Relaxed point defects in Ba2NiOsO6 (Fm-3m)

Each is one defect in a periodic cell, named by the atoms that it adds and removes. Nearby atoms may have rearranged, and its site needn't be the most stable one. Unless it was free, the lattice is the bulk crystal's, which may come from another functional.

One O vacancy (Ba12Ni6O35Os6, net moment 26 μB), relaxed in r2SCAN:
59
Lattice="8.0353 4.0177 -4.0177 4.0177 -8.0353 -4.0177 -8.0353 4.0177 -4.0177" pbc="T T T"
O 4.08 -0.004 -10.027
Ba 1.995 2.005 -10.037
O 2.076 -0.016 -8.071
O -0.082 -2.102 -8.035
O 8.006 -2.083 -8.033
O 4.011 -1.941 -8.041
O -2.08 -0.005 -8.035
Ni -0.018 -0.004 -8.041
Os 4.019 -0.004 -8.044
O 5.951 0.003 -8.029
Ni 8.011 -0.009 -8.038
O 4.009 1.931 -8.04
O -0.018 2.078 -8.034
Os 0.002 4.026 -8.031
O 1.934 4.012 -8.038
Ni 3.993 4.02 -8.026
O 0.062 6.01 -8.032
O -0.089 -4.019 -6.118
O 8.01 -4.019 -6.1
O -4.025 -0.011 -6.1
O 4 -0.002 -6.096
Ba -2.001 1.98 -6.061
O -0.006 4.023 -6.094
Ba -2.004 6.055 -6.055
O 4.008 -4.026 -5.961
Ba 2.016 -1.974 -5.998
Ba 6.013 -1.991 -6.004
Ba -2.023 -1.946 -5.962
O -0.015 0.001 -5.951
Ba 1.995 1.986 -6.044
Ba 6.013 2.002 -6.022
O 3.988 4.015 -5.952
Ba 1.988 5.976 -5.976
O 8.026 0.005 -5.948
O -4.1 4.017 -5.933
O 4.077 -6.013 -4.02
O 2.067 -4.052 -4.028
Os 4.019 -4.034 -4.024
O 4.002 -2.084 -4.019
O -0.008 -1.935 -4.007
O -1.951 0.011 -3.983
Os 0.001 0.006 -4.001
O 1.937 0 -4.013
Ni 4 0.006 -4.013
O 6.094 0.036 -4.002
O -0.01 1.943 -4.009
O -4.107 2.1 -4.016
O 3.992 2.082 -4.017
Os -3.867 4.017 -4.017
O -2.013 4.019 -4.019
Ni 0.036 4.016 -4.016
O 2.04 4.016 -4.016
Os 3.979 4.017 -4.017
O 5.918 4.018 -4.018
Ni 7.852 4.016 -4.016
Ba 1.995 -2.074 -2.072
Ba 1.991 2.057 -2.057
O 0.059 0.002 -2.022
Ba -2.008 1.979 -1.979
